Relaxed structures from a DFT study of interstitial Cu at the As core of the 90° Shockley partial in GaAs (F-43m)

They can include metastable forms and reference structures, such as a clean host or a free molecule. Learned potentials proposed many of the starting structures, and made any amorphous part.

The defect in the dipole's cell (As288CuGa288, charge -3), relaxed in r2SCAN:
577
Lattice="19.6274 -19.6999 0.0151 21.968 19.6999 -0.0305 0 0 16.0337" pbc="T T T"
As 20.433 -16.832 0.022
Ga 22.719 -16.001 0.02
As 15.672 -13.551 0.018
As 22.622 -13.544 0.014
Ga 17.987 -12.725 0.019
Ga 24.901 -12.681 0.005
As 10.977 -10.28 0.021
As 17.961 -10.262 0.014
As 24.871 -10.242 0.002
Ga 20.279 -9.444 0.011
As 20.309 -6.985 0.012
As 27.183 -7.003 -0.004
Ga 22.625 -6.159 0.009
Ga 29.486 -6.214 0.006
Ga 8.599 -6.123 0.019
Ga 15.694 -6.149 0.005
As 29.535 -3.785 0.005
As 36.227 -3.759 0.026
As 8.508 -3.664 0.022
As 15.821 -3.691 0
As 22.73 -3.704 0.012
Ga 3.821 -2.869 0.02
Ga 18.179 -2.875 0.006
Ga 25.045 -2.871 0.011
As 18.513 -0.43 0.005
As 25.287 -0.416 0.018
As 38.245 -0.438 0.025
Ga 1.141 0.41 0.036
Ga 20.833 0.417 -0.005
Ga 27.604 0.418 0.028
As 28.132 2.836 -0.006
As 35.431 2.786 0.009
As 21.132 2.865 0.001
As 14.357 3.004 -0.007
Ga 30.582 3.576 0.024
Ga 23.469 3.696 0.004
Ga 37.724 3.681 0.002
Ga 16.64 3.753 0.001
As 30.586 6.078 0.013
As 16.712 6.187 0.001
As 23.583 6.155 -0.001
Ga 32.934 6.915 -0.004
Ga 19.006 6.995 -0.004
Ga 25.918 6.966 0.002
As 19.026 9.44 -0.004
As 25.95 9.43 -0.002
Ga 14.435 10.224 0.01
Ga 21.325 10.264 -0.008
Ga 28.278 10.251 0.005
As 14.41 12.655 0.034
As 21.288 12.716 -0.01
As 28.251 12.718 -0.006
Ga 16.685 13.508 0.003
Ga 23.589 13.54 -0.011
As 23.489 15.993 -0.015
Ga 18.854 16.807 -0.002
Ga 31.834 -2.991 0.07
As 3.479 -0.417 0.088
Ga 35.898 0.324 0.108
Ga 7.918 0.399 0.062
As 32.179 -0.599 0.154
Ga 13.878 0.623 0.275
Ga 11.639 0.615 1.31
Ga 12.175 -6.059 1.947
As 12.237 -3.574 1.857
As 10.967 2.938 1.9
Ga 8.706 7.024 1.947
As 16.984 -16.831 2.026
Ga 19.278 -15.996 2.028
As 19.17 -13.54 2.02
As 26.049 -13.501 1.993
Ga 14.46 -12.767 2.022
Ga 21.471 -12.72 2.016
As 14.461 -10.277 2.014
As 21.436 -10.264 2.012
As 28.312 -10.247 1.987
Ga 30.623 -9.482 1.996
Ga 9.819 -9.406 2.027
Ga 16.792 -9.445 2.02
Ga 23.737 -9.433 2.01
As 30.616 -7.06 1.996
As 16.83 -6.974 2.025
As 23.761 -6.983 2.009
As 9.829 -6.909 2.018
Ga 19.165 -6.161 2.019
Ga 26.068 -6.17 2
As 5.036 -3.673 2.032
As 19.284 -3.701 2.028
As 26.154 -3.72 2.002
Ga 21.618 -2.866 2.019
Ga 28.46 -2.914 1.997
Ga 14.676 -2.814 1.984
Ga 35.127 -2.845 2.03
As 28.72 -0.466 1.973
As 34.643 -0.47 2.027
As 21.884 -0.414 2.032
Ga 17.485 0.407 2.036
Ga 24.212 0.43 2.024
Ga 39.345 0.415 2.007
As 4.243 2.871 2.008
As 17.711 2.864 2.005
As 24.611 2.87 2.011
Ga 34.166 3.517 2.012
Ga 20.014 3.695 2.009
Ga 26.998 3.668 2.015
Ga 6.494 3.758 1.967
Ga 13.209 3.828 1.97
As 34.1 6.04 1.999
As 27.081 6.139 2.009
As 13.27 6.246 1.998
As 20.128 6.152 2.001
Ga 29.441 6.926 2.024
Ga 15.576 6.992 2.004
Ga 22.439 6.983 2.003
As 15.585 9.424 2.009
As 22.476 9.441 1.999
As 29.463 9.42 2.009
Ga 17.875 10.249 2.001
Ga 24.792 10.267 2
As 17.841 12.69 2
As 24.768 12.728 1.997
Ga 20.126 13.526 1.997
Ga 27.085 13.565 2.001
As 20.028 15.972 1.992
Ga 22.302 16.811 1.99
As 22.024 19.269 2.005
Ga 32.897 -6.227 2.058
As 32.885 -3.804 2.11
Ga 7.353 -2.794 2.069
As 15.197 -0.403 2.063
Ga 4.67 0.423 2.077
As 31.718 2.712 2.053
As 7.051 -0.338 2.21
Ga 31.096 0.277 2.159
As 11.748 -0.363 3.635
Ga 11.188 -2.753 3.917
Ga 35.924 0.363 3.874
Ga 9.858 3.811 3.93
As 9.849 6.242 3.944
As 20.445 -16.827 4.032
Ga 22.732 -15.997 4.031
As 15.685 -13.547 4.022
As 22.622 -13.544 4.021
Ga 17.999 -12.722 4.022
Ga 24.911 -12.717 4.012
As 10.979 -10.278 4.026
As 17.971 -10.262 4.019
As 24.868 -10.271 4.011
Ga 27.164 -9.464 3.997
Ga 13.3 -9.402 4.008
Ga 20.287 -9.442 4.017
As 20.323 -6.985 4.016
As 27.163 -7.033 4.003
As 13.318 -6.909 3.988
Ga 29.473 -6.301 3.996
Ga 22.637 -6.153 4.013
Ga 15.671 -6.117 4.027
Ga 8.676 -6.01 4.029
As 29.472 -3.893 3.984
As 36.256 -3.756 4.006
As 22.752 -3.7 4.013
As 15.763 -3.649 4.038
As 8.704 -3.5 4.036
Ga 3.799 -2.879 4.026
Ga 18.143 -2.856 4.029
Ga 25.071 -2.872 4.007
As 3.477 -0.422 4.033
As 25.331 -0.423 4.01
As 38.263 -0.431 4.006
Ga 1.162 0.418 4.022
Ga 14.043 0.397 4.05
Ga 27.662 0.367 3.972
As 28.149 2.808 4.023
As 35.454 2.817 4.009
As 14.279 2.872 3.959
As 21.138 2.87 4.015
As 7.576 3.002 3.997
Ga 16.576 3.681 4.001
Ga 23.474 3.705 4.012
Ga 37.753 3.691 3.994
As 16.683 6.134 4.002
As 30.601 6.06 4.042
As 23.591 6.167 4.007
Ga 32.942 6.92 4.001
Ga 12.14 7.032 4.001
Ga 18.982 6.963 4.004
Ga 25.926 6.988 4.005
As 19.015 9.413 4
As 12.134 9.456 4.002
As 25.971 9.458 4.002
Ga 14.443 10.223 4.012
Ga 21.314 10.249 4.003
Ga 28.305 10.295 4.003
As 14.426 12.649 4.023
As 21.283 12.702 4
As 28.311 12.781 3.999
Ga 16.699 13.507 4.004
Ga 23.582 13.53 4
As 23.476 15.983 3.997
Ga 18.881 16.812 3.998
Ga 31.709 -3.025 4.114
As 18.475 -0.41 4.096
Ga 20.81 0.421 4.059
Ga 30.597 3.549 4.061
Ga 8.082 0.614 4.296
As 31.24 -0.627 4.535
Ga 10.315 0.606 5.335
As 28.943 -0.591 5.81
As 34.912 -0.461 5.908
As 10.941 2.931 5.911
As 16.976 -16.83 6.038
Ga 19.276 -16 6.038
As 19.167 -13.541 6.031
As 26.048 -13.498 6.03
Ga 14.505 -12.718 6.023
Ga 21.471 -12.722 6.028
As 21.435 -10.265 6.024
As 14.483 -10.244 6.011
As 28.314 -10.249 6.001
Ga 30.617 -9.462 6.022
Ga 9.819 -9.407 6.028
Ga 16.811 -9.432 6.021
Ga 23.736 -9.435 6.013
As 16.849 -6.97 6.016
As 23.762 -6.986 6.017
As 30.613 -7.036 6.022
As 9.827 -6.911 6.031
Ga 32.915 -6.267 6.043
Ga 19.182 -6.156 6.02
Ga 26.07 -6.182 6.011
Ga 12.171 -6.061 6.011
As 5.013 -3.702 6.022
As 19.307 -3.701 6.017
As 26.148 -3.738 6.013
As 12.222 -3.571 6.01
Ga 28.455 -2.978 5.975
Ga 21.644 -2.866 6.019
Ga 35.11 -2.923 5.993
Ga 7.315 -2.815 6.021
As 21.957 -0.419 6.031
Ga 24.281 0.428 6.022
Ga 39.347 0.419 6.003
As 4.239 2.878 6.025
As 17.683 2.862 6.016
As 24.616 2.876 6.013
Ga 13.23 3.724 5.973
Ga 20.001 3.689 6.012
Ga 26.987 3.686 5.997
Ga 34.257 3.66 6.018
Ga 6.5 3.761 6.027
As 20.119 6.148 6.01
As 34.156 6.133 6.009
As 13.257 6.173 5.99
As 27.078 6.153 6.009
Ga 8.711 7.015 5.965
Ga 15.558 6.963 6.004
Ga 22.433 6.977 6.007
Ga 29.431 6.953 6.016
As 15.582 9.399 6.007
As 22.472 9.433 6.007
As 29.459 9.438 6.009
Ga 17.874 10.23 6.004
Ga 24.787 10.256 6.005
As 17.849 12.672 5.997
As 24.76 12.714 6.002
Ga 20.13 13.525 6.005
Ga 27.074 13.544 5.997
As 20.038 15.976 6.001
Ga 22.313 16.82 6.006
As 22.056 19.283 6.017
As 32.887 -3.843 6.07
Ga 14.628 -2.784 6.064
As 6.77 -0.403 6.101
Ga 4.494 0.415 6.069
Ga 17.29 0.419 6.087
As 31.926 2.788 6.081
As 14.903 -0.332 6.207
Ga 32.632 0.389 6.258
As 10.206 -0.387 7.641
Ga 10.815 -2.777 7.918
Ga 27.876 0.402 7.906
Ga 35.933 0.354 7.937
Ga 9.872 3.779 7.931
As 20.443 -16.827 8.047
Ga 22.727 -15.995 8.041
As 15.679 -13.543 8.035
As 22.628 -13.536 8.033
Ga 17.996 -12.719 8.037
Ga 24.907 -12.672 8.022
As 10.981 -10.265 8.038
As 17.968 -10.255 8.031
As 24.881 -10.23 8.02
Ga 13.311 -9.427 8.019
Ga 20.287 -9.437 8.028
Ga 27.185 -9.424 8.005
As 13.351 -6.95 7.995
As 20.323 -6.978 8.028
As 27.207 -6.981 8.015
Ga 29.515 -6.188 8.026
Ga 8.599 -6.122 8.037
Ga 15.697 -6.145 8.022
Ga 22.642 -6.15 8.024
As 36.249 -3.788 7.988
As 8.508 -3.663 8.041
As 15.821 -3.688 8.017
As 22.763 -3.692 8.024
As 29.568 -3.742 8.015
Ga 3.828 -2.87 8.043
Ga 18.179 -2.871 8.023
Ga 25.089 -2.857 8.013
As 18.51 -0.426 8.022
As 25.467 -0.416 7.967
As 38.256 -0.44 8.002
Ga 20.83 0.42 8.011
As 28.185 2.849 7.977
As 35.45 2.806 8.022
As 7.631 2.881 8.007
As 21.132 2.87 8.016
As 14.354 3.004 8.011
Ga 30.607 3.603 8.037
Ga 23.47 3.703 8.011
Ga 37.754 3.692 8.019
Ga 16.636 3.756 8.018
As 30.603 6.096 8.013
As 9.841 6.213 7.965
As 16.709 6.189 8.015
As 23.581 6.16 8.014
Ga 32.944 6.937 8.013
Ga 12.138 6.997 7.993
Ga 19.003 6.995 8.014
Ga 25.916 6.971 8.012
As 12.133 9.427 8.002
As 19.027 9.439 8.014
As 25.95 9.434 8.013
Ga 14.442 10.196 8.011
Ga 21.326 10.263 8.012
Ga 28.277 10.256 8.015
As 14.425 12.62 8.022
As 21.293 12.713 8.01
As 28.251 12.722 8.009
Ga 16.7 13.476 7.995
Ga 23.594 13.539 8.01
As 23.496 15.991 8.009
Ga 18.869 16.797 7.999
Ga 31.891 -3.018 8.128
As 3.497 -0.416 8.118
Ga 1.168 0.417 8.073
Ga 7.919 0.399 8.083
Ga 13.874 0.624 8.295
As 32.422 -0.63 8.51
Ga 11.637 0.615 9.33
As 34.703 -0.602 9.805
As 12.237 -3.572 9.874
As 10.966 2.937 9.918
As 16.984 -16.828 10.047
Ga 19.282 -15.994 10.049
As 19.17 -13.538 10.039
As 26.048 -13.5 10.011
Ga 14.462 -12.764 10.04
Ga 21.473 -12.716 10.035
As 14.463 -10.275 10.031
As 21.441 -10.26 10.03
As 28.306 -10.247 10.007
Ga 30.612 -9.481 10.02
Ga 9.82 -9.402 10.046
Ga 16.794 -9.443 10.037
Ga 23.743 -9.426 10.028
As 30.604 -7.056 10.028
As 16.834 -6.972 10.041
As 23.774 -6.975 10.026
As 9.83 -6.906 10.036
Ga 19.17 -6.157 10.033
Ga 26.083 -6.157 10.02
Ga 12.176 -6.057 9.965
As 19.294 -3.697 10.038
As 26.182 -3.704 10.017
Ga 35.119 -3.014 10
Ga 21.632 -2.861 10.022
Ga 28.5 -2.913 10.029
Ga 14.676 -2.812 10.001
As 28.791 -0.462 9.978
As 21.934 -0.411 10.013
Ga 24.289 0.423 9.967
Ga 39.313 0.418 10.011
As 4.245 2.871 10.03
As 17.709 2.868 10.021
As 24.626 2.87 10.005
Ga 34.148 3.532 10.022
Ga 20.014 3.7 10.023
Ga 27.009 3.664 10.005
Ga 6.494 3.759 9.986
Ga 13.208 3.826 9.988
As 34.1 6.049 10.014
As 27.087 6.138 10.008
As 13.27 6.244 10.016
As 20.126 6.156 10.02
Ga 29.44 6.942 10.026
Ga 8.704 7.023 9.966
Ga 15.577 6.988 10.021
Ga 22.438 6.984 10.02
As 15.586 9.418 10.023
As 22.476 9.441 10.019
As 29.462 9.431 10.016
Ga 17.875 10.246 10.018
Ga 24.792 10.266 10.018
As 17.839 12.688 10.015
As 24.769 12.726 10.018
Ga 20.124 13.522 10.012
Ga 27.086 13.563 10.02
As 20.022 15.97 10.006
Ga 22.298 16.812 10.007
As 22.001 19.27 10.016
Ga 32.917 -6.341 10.061
As 32.9 -3.945 10.111
As 5.038 -3.675 10.054
Ga 7.354 -2.794 10.09
As 15.197 -0.401 10.08
Ga 4.676 0.424 10.105
Ga 17.483 0.411 10.051
As 31.696 2.767 10.077
As 7.055 -0.338 10.233
Ga 31.078 0.356 10.26
As 11.75 -0.363 11.655
Ga 11.189 -2.753 11.935
Ga 27.65 0.431 11.934
Ga 9.858 3.809 11.948
Ga 22.731 -15.995 12.05
As 15.668 -13.563 12.041
As 22.623 -13.541 12.039
Ga 17.986 -12.733 12.041
Ga 24.913 -12.709 12.03
As 10.981 -10.278 12.044
As 17.965 -10.27 12.036
As 24.875 -10.26 12.029
Ga 13.3 -9.402 12.027
Ga 20.283 -9.447 12.033
Ga 27.173 -9.443 12.016
As 20.321 -6.988 12.03
As 27.182 -7.005 12.025
As 13.32 -6.908 12.004
Ga 22.635 -6.153 12.026
Ga 29.488 -6.225 12.032
Ga 15.673 -6.117 12.042
Ga 8.677 -6.011 12.048
As 29.53 -3.795 12.04
As 36.237 -3.763 12.04
As 22.753 -3.697 12.021
Ga 3.793 -2.88 12.045
Ga 18.147 -2.854 12.038
Ga 25.073 -2.867 12.014
As 3.459 -0.424 12.049
As 25.331 -0.412 11.993
As 38.153 -0.442 11.957
Ga 1.136 0.414 12.04
Ga 20.835 0.418 12.045
Ga 35.766 0.354 11.966
As 35.404 2.806 12.019
As 14.281 2.872 11.976
As 21.144 2.868 12.022
As 28.145 2.85 12.033
As 7.577 3 12.015
Ga 16.577 3.685 12.02
Ga 23.482 3.697 12.014
Ga 37.725 3.669 12.011
As 16.681 6.139 12.024
As 30.586 6.105 12.048
As 9.848 6.239 11.961
As 23.596 6.16 12.017
Ga 32.94 6.919 12.028
Ga 12.138 7.029 12.018
Ga 18.981 6.967 12.024
Ga 25.932 6.978 12.016
As 19.011 9.42 12.023
As 12.133 9.451 12.019
As 25.973 9.45 12.017
Ga 14.447 10.2 12.037
Ga 21.311 10.251 12.022
Ga 28.307 10.291 12.02
As 21.276 12.704 12.021
As 28.312 12.777 12.017
Ga 16.691 13.498 12.022
Ga 23.576 13.529 12.018
As 23.467 15.983 12.016
Ga 18.858 16.806 12.003
As 20.443 -16.828 12.052
As 15.767 -3.649 12.052
As 8.705 -3.502 12.055
Ga 31.822 -3 12.087
As 18.492 -0.41 12.097
Ga 14.046 0.397 12.067
Ga 30.586 3.618 12.094
As 14.43 12.616 12.055
As 32.137 -0.609 12.172
Ga 8.085 0.613 12.317
Ga 10.317 0.607 13.354
As 10.944 2.931 13.929
As 19.155 -13.553 14.048
As 26.046 -13.499 14.047
Ga 14.481 -12.738 14.044
Ga 21.46 -12.731 14.044
As 14.474 -10.259 14.027
As 21.425 -10.274 14.04
As 28.311 -10.25 14.017
Ga 30.612 -9.459 14.034
Ga 9.82 -9.411 14.048
Ga 16.803 -9.44 14.038
Ga 23.725 -9.445 14.03
As 16.844 -6.977 14.031
As 23.741 -6.998 14.034
As 30.61 -7.035 14.039
As 9.829 -6.914 14.049
Ga 19.176 -6.161 14.034
Ga 26.045 -6.198 14.029
Ga 12.172 -6.062 14.029
As 26.098 -3.759 14.034
As 5.011 -3.705 14.037
As 19.301 -3.705 14.029
As 12.225 -3.572 14.026
Ga 28.395 -3.002 14.037
Ga 21.637 -2.871 14.028
Ga 7.313 -2.816 14.037
As 28.452 -0.55 14.008
As 21.946 -0.423 14.033
Ga 24.261 0.433 14.018
Ga 39.248 0.398 14.006
As 4.238 2.876 14.041
As 17.689 2.862 14.03
As 24.606 2.876 14.028
Ga 13.232 3.724 13.99
Ga 20.009 3.685 14.024
Ga 26.973 3.682 14.031
Ga 6.499 3.761 14.042
As 20.123 6.145 14.025
As 27.076 6.15 14.028
As 34.138 6.089 14.028
As 13.259 6.172 14.006
Ga 8.71 7.014 13.98
Ga 15.558 6.967 14.029
Ga 22.438 6.971 14.023
Ga 29.428 6.955 14.047
As 15.579 9.404 14.042
As 22.473 9.429 14.022
As 29.457 9.438 14.031
Ga 17.868 10.243 14.027
Ga 24.789 10.251 14.021
As 17.833 12.688 14.03
As 24.758 12.71 14.018
Ga 20.116 13.533 14.022
Ga 27.073 13.54 14.015
As 20.013 15.985 14.02
Ga 22.292 16.823 14.019
As 21.992 19.281 14.014
As 16.95 -16.841 14.051
Ga 19.256 -16.013 14.051
Ga 32.915 -6.271 14.066
As 32.894 -3.863 14.09
Ga 35.111 -2.914 14.051
Ga 14.632 -2.784 14.079
As 34.957 -0.484 14.062
As 6.765 -0.404 14.116
Ga 4.488 0.412 14.081
Ga 17.304 0.417 14.095
As 31.801 2.771 14.073
Ga 34.159 3.583 14.052
Ga 30.783 -0.36 14.193
As 14.913 -0.333 14.22
Cu 32.926 0.674 14.155
As 10.206 -0.388 15.657
Ga 10.816 -2.778 15.934
Ga 9.873 3.781 15.947
Ga 13.306 -9.435 16.035
Ga 27.174 -9.439 16.022
As 13.349 -6.956 16.011
As 7.633 2.882 16.022
As 9.843 6.215 15.98
Ga 12.14 6.998 16.006
As 12.135 9.428 16.011
